Relaxed structures from a DFT study of CH3C(CH)NC adsorbed on Ni(111)

They can include metastable forms and reference structures, such as a clean host or a free molecule. Learned potentials proposed many of the starting structures, and made any amorphous part.

A slab (C4H4NNi64, net moment 38 μB), relaxed in rev-vdW-DF2 with the first 32 atoms held:
73
Lattice="9.8909 0 0 -4.9455 8.5658 0 0 0 25" pbc="T T F"
Ni 0 0 6
Ni 2.473 0 6
Ni 4.946 0 6
Ni 7.418 0 6
Ni -1.236 2.141 6
Ni 1.236 2.141 6
Ni 3.709 2.141 6
Ni 6.182 2.141 6
Ni -2.473 4.283 6
Ni 0 4.283 6
Ni 2.473 4.283 6
Ni 4.946 4.283 6
Ni -3.709 6.424 6
Ni -1.236 6.424 6
Ni 1.236 6.424 6
Ni 3.709 6.424 6
Ni 0 1.428 8.019
Ni 2.473 1.428 8.019
Ni 4.946 1.428 8.019
Ni 7.418 1.428 8.019
Ni -1.236 3.569 8.019
Ni 1.236 3.569 8.019
Ni 3.709 3.569 8.019
Ni 6.182 3.569 8.019
Ni -2.473 5.71 8.019
Ni 0 5.71 8.019
Ni 2.473 5.71 8.019
Ni 4.946 5.71 8.019
Ni -3.709 7.852 8.019
Ni -1.236 7.852 8.019
Ni 1.236 7.852 8.019
Ni 3.709 7.852 8.019
Ni 1.247 0.713 10.038
Ni 3.713 0.707 10.03
Ni 6.186 0.711 10.024
Ni 8.662 0.712 10.026
Ni 2.473 2.849 10.037
Ni 4.945 2.848 10.042
Ni 7.425 2.851 10.027
Ni -1.234 4.99 10.024
Ni 1.239 4.99 10.024
Ni 3.723 4.991 10.02
Ni 6.178 4.984 10.045
Ni -2.468 7.145 10.048
Ni 0.004 7.133 10.026
Ni 2.481 7.13 10.03
Ni 4.957 7.132 10.028
Ni 0.02 2.844 10.051
Ni -1.225 2.138 12.03
Ni 6.221 2.121 12.021
Ni -2.459 4.271 12.028
Ni 0.013 4.278 12.018
Ni 2.485 4.342 12.035
Ni -1.216 6.398 12.023
Ni 1.24 6.426 12.022
Ni 6.192 6.403 12.023
Ni 3.724 6.45 12.031
Ni 0.041 8.544 12.018
Ni 4.925 8.549 12.015
Ni 2.482 8.561 12.026
Ni 1.224 2.121 12.127
Ni 3.724 2.103 12.093
Ni 4.973 4.281 12.146
Ni -2.456 8.523 12.089
C 3.705 3.675 13.309
C 2.495 1.366 13.498
H 2.253 0.297 13.846
N 3.286 3.386 14.497
C 2.642 2.202 14.643
H 1.477 0.96 15.961
C 2.143 1.83 16.001
H 1.607 2.679 16.449
H 2.991 1.597 16.665

A slab (C4H4NNi64, net moment 38 μB), relaxed in rev-vdW-DF2 with the first 32 atoms held:
73
Lattice="9.8909 0 0 -4.9455 8.5658 0 0 0 25" pbc="T T F"
Ni 0 0 6
Ni 2.473 0 6
Ni 4.946 0 6
Ni 7.418 0 6
Ni -1.236 2.141 6
Ni 1.236 2.141 6
Ni 3.709 2.141 6
Ni 6.182 2.141 6
Ni -2.473 4.283 6
Ni 0 4.283 6
Ni 2.473 4.283 6
Ni 4.946 4.283 6
Ni -3.709 6.424 6
Ni -1.236 6.424 6
Ni 1.236 6.424 6
Ni 3.709 6.424 6
Ni 0 1.428 8.019
Ni 2.473 1.428 8.019
Ni 4.946 1.428 8.019
Ni 7.418 1.428 8.019
Ni -1.236 3.569 8.019
Ni 1.236 3.569 8.019
Ni 3.709 3.569 8.019
Ni 6.182 3.569 8.019
Ni -2.473 5.71 8.019
Ni 0 5.71 8.019
Ni 2.473 5.71 8.019
Ni 4.946 5.71 8.019
Ni -3.709 7.852 8.019
Ni -1.236 7.852 8.019
Ni 1.236 7.852 8.019
Ni 3.709 7.852 8.019
Ni 1.251 0.702 10.041
Ni 6.191 0.721 10.019
Ni 8.676 0.711 10.034
Ni 2.483 2.849 10.025
Ni 0.007 2.851 10.023
Ni 4.953 2.85 10.026
Ni 7.428 2.872 10.044
Ni -1.235 4.999 10.037
Ni 1.24 4.996 10.028
Ni 3.719 4.995 10.027
Ni 6.187 4.999 10.037
Ni -2.477 7.133 10.046
Ni 0.001 7.137 10.03
Ni 2.482 7.142 10.02
Ni 4.954 7.137 10.031
Ni 3.698 0.695 10.061
Ni 5.002 0.026 12.011
Ni 7.426 0.006 12.015
Ni -1.227 2.145 12.017
Ni 3.727 2.141 12.032
Ni 6.197 2.141 12.026
Ni 1.255 2.163 12.016
Ni 4.914 4.245 12.024
Ni 0.041 4.258 12.021
Ni 2.48 4.272 12.027
Ni 1.281 6.423 12.018
Ni 3.667 6.402 12.02
Ni 9.876 0.015 12.066
Ni 7.426 4.251 12.131
Ni -1.113 6.449 12.059
Ni 6.083 6.385 12.128
Ni 2.522 0.027 12.165
C -2.424 5.675 13.238
C -3.764 7.84 13.441
H -4.579 8.45 13.941
N -1.864 6.511 14.074
C -2.555 7.732 14.197
C 2.78 0.052 15.338
H 3.866 0.224 15.332
H 2.267 1.02 15.279
H -2.419 8.131 16.294

A slab (C4H4NNi64, net moment 38.1 μB), relaxed in rev-vdW-DF2 with the first 32 atoms held:
73
Lattice="9.8909 0 0 -4.9455 8.5658 0 0 0 25" pbc="T T F"
Ni 0 0 6
Ni 2.473 0 6
Ni 4.946 0 6
Ni 7.418 0 6
Ni -1.236 2.141 6
Ni 1.236 2.141 6
Ni 3.709 2.141 6
Ni 6.182 2.141 6
Ni -2.473 4.283 6
Ni 0 4.283 6
Ni 2.473 4.283 6
Ni 4.946 4.283 6
Ni -3.709 6.424 6
Ni -1.236 6.424 6
Ni 1.236 6.424 6
Ni 3.709 6.424 6
Ni 0 1.428 8.019
Ni 2.473 1.428 8.019
Ni 4.946 1.428 8.019
Ni 7.418 1.428 8.019
Ni -1.236 3.569 8.019
Ni 1.236 3.569 8.019
Ni 3.709 3.569 8.019
Ni 6.182 3.569 8.019
Ni -2.473 5.71 8.019
Ni 0 5.71 8.019
Ni 2.473 5.71 8.019
Ni 4.946 5.71 8.019
Ni -3.709 7.852 8.019
Ni -1.236 7.852 8.019
Ni 1.236 7.852 8.019
Ni 3.709 7.852 8.019
Ni 3.715 0.713 10.027
Ni 6.196 0.704 10.042
Ni 8.658 0.695 10.032
Ni 0.007 2.844 10.019
Ni 7.418 2.847 10.021
Ni 2.484 2.862 10.01
Ni 4.948 2.858 10.02
Ni 3.712 5.016 10.047
Ni 6.191 4.995 10.02
Ni -2.459 7.13 10.027
Ni 0.007 7.131 10.029
Ni 2.475 7.131 10.042
Ni 4.954 7.139 10.034
Ni 1.236 0.704 10.054
Ni -1.212 4.976 10.06
Ni 1.231 4.979 10.053
Ni 1.326 2.139 12.041
Ni 3.729 2.136 12.026
Ni 6.131 2.138 12.014
Ni 8.543 2.143 11.998
Ni 2.515 4.293 12.023
Ni 4.954 4.283 12.025
Ni 7.388 4.3 12.018
Ni -3.673 6.407 12.017
Ni -1.219 6.4 12.036
Ni 1.209 6.391 12.029
Ni -2.425 8.545 12.025
Ni 0.002 8.551 12.031
Ni 3.72 6.425 12.085
Ni -4.872 8.536 12.114
Ni 2.43 8.533 12.106
Ni 0.016 4.239 12.208
C 0.035 2.69 13.262
C 3.647 8.076 13.51
N -0.739 1.866 13.903
C 9.41 0.486 14.138
H 3.638 7.101 14.059
H 1.37 0.75 15.192
C 0.421 0.205 15.304
H -4.311 7.697 15.382
H -0.056 0.549 16.237

A slab (C4H4NNi64, net moment 38.2 μB), relaxed in rev-vdW-DF2 with the first 32 atoms held:
73
Lattice="9.8909 0 0 -4.9455 8.5658 0 0 0 25" pbc="T T F"
Ni 0 0 6
Ni 2.473 0 6
Ni 4.946 0 6
Ni 7.418 0 6
Ni -1.236 2.141 6
Ni 1.236 2.141 6
Ni 3.709 2.141 6
Ni 6.182 2.141 6
Ni -2.473 4.283 6
Ni 0 4.283 6
Ni 2.473 4.283 6
Ni 4.946 4.283 6
Ni -3.709 6.424 6
Ni -1.236 6.424 6
Ni 1.236 6.424 6
Ni 3.709 6.424 6
Ni 0 1.428 8.019
Ni 2.473 1.428 8.019
Ni 4.946 1.428 8.019
Ni 7.418 1.428 8.019
Ni -1.236 3.569 8.019
Ni 1.236 3.569 8.019
Ni 3.709 3.569 8.019
Ni 6.182 3.569 8.019
Ni -2.473 5.71 8.019
Ni 0 5.71 8.019
Ni 2.473 5.71 8.019
Ni 4.946 5.71 8.019
Ni -3.709 7.852 8.019
Ni -1.236 7.852 8.019
Ni 1.236 7.852 8.019
Ni 3.709 7.852 8.019
Ni 1.239 0.703 10.026
Ni 3.712 0.712 10.022
Ni 8.654 0.712 10.032
Ni 0.003 2.85 10.026
Ni 2.481 2.851 10.024
Ni 4.953 2.852 10.034
Ni 7.423 2.857 10.032
Ni 1.241 4.979 10.001
Ni 6.188 4.996 10.032
Ni 0.001 7.138 10.003
Ni 2.494 7.148 10.029
Ni 6.191 0.704 10.058
Ni -1.228 5.011 10.053
Ni 3.714 5.011 10.052
Ni -2.457 7.132 10.052
Ni 4.947 7.126 10.052
Ni 0.028 0.015 12.012
Ni 2.459 0.015 12.025
Ni -1.233 2.15 12.025
Ni 1.246 2.141 12.026
Ni 3.718 2.145 12.027
Ni 6.193 2.151 12.03
Ni 0.007 4.247 12.018
Ni -2.464 4.29 12.037
Ni 2.488 4.255 12.017
Ni 4.952 4.295 12.034
Ni -3.688 6.415 12.032
Ni 1.259 6.375 11.955
Ni 4.933 0.028 12.06
Ni 7.461 0.005 12.119
Ni -1.21 6.431 12.184
Ni 3.676 6.423 12.181
C 0.142 7.152 13.282
C 3.02 7.529 13.706
H 3.991 7.749 14.19
N 0.7 7.171 14.431
C 2.014 7.363 14.701
C 2.358 7.44 16.16
H 3.439 7.516 16.321
H 1.868 8.315 16.616
H 1.974 6.552 16.683

A slab (C4H4NNi64, net moment 38.3 μB), relaxed in rev-vdW-DF2 with the first 32 atoms held:
73
Lattice="9.8909 0 0 -4.9455 8.5658 0 0 0 25" pbc="T T F"
Ni 0 0 6
Ni 2.473 0 6
Ni 4.946 0 6
Ni 7.418 0 6
Ni -1.236 2.141 6
Ni 1.236 2.141 6
Ni 3.709 2.141 6
Ni 6.182 2.141 6
Ni -2.473 4.283 6
Ni 0 4.283 6
Ni 2.473 4.283 6
Ni 4.946 4.283 6
Ni -3.709 6.424 6
Ni -1.236 6.424 6
Ni 1.236 6.424 6
Ni 3.709 6.424 6
Ni 0 1.428 8.019
Ni 2.473 1.428 8.019
Ni 4.946 1.428 8.019
Ni 7.418 1.428 8.019
Ni -1.236 3.569 8.019
Ni 1.236 3.569 8.019
Ni 3.709 3.569 8.019
Ni 6.182 3.569 8.019
Ni -2.473 5.71 8.019
Ni 0 5.71 8.019
Ni 2.473 5.71 8.019
Ni 4.946 5.71 8.019
Ni -3.709 7.852 8.019
Ni -1.236 7.852 8.019
Ni 1.236 7.852 8.019
Ni 3.709 7.852 8.019
Ni 1.24 0.716 10.023
Ni 3.718 0.703 10.029
Ni 6.19 0.71 10.031
Ni 8.658 0.713 10.028
Ni 0.005 2.858 10.031
Ni 2.481 2.863 10.047
Ni 4.957 2.852 10.029
Ni 7.429 2.865 10.044
Ni -1.228 4.989 10.015
Ni 1.244 5 10.026
Ni 3.713 4.988 10.04
Ni 6.197 4.991 10.042
Ni -2.473 7.135 10.012
Ni 2.471 7.131 10.041
Ni 4.95 7.132 10.024
Ni 0.016 7.123 10.056
Ni 2.478 0.006 12.02
Ni 4.962 0.005 12.03
Ni 1.247 2.102 12.022
Ni 3.737 2.121 12.024
Ni 6.198 2.135 12.034
Ni 8.666 2.111 12.02
Ni 4.968 4.269 12.022
Ni 3.744 6.442 12.016
Ni 6.166 6.437 12.024
Ni -1.266 6.467 12.025
Ni -4.938 8.564 12.025
Ni 2.48 8.562 12.029
Ni 0.047 4.264 12.088
Ni 2.51 4.258 12.092
Ni 7.42 4.271 12.137
Ni 1.28 6.427 12.137
C -1.307 5.072 13.296
C 1.292 4.937 13.512
H 2.334 4.602 13.864
N -0.858 5.302 14.485
C 0.491 5.249 14.645
C 1.049 5.512 16.005
H 2.144 5.566 15.987
H 0.647 6.458 16.398
H 0.742 4.716 16.702
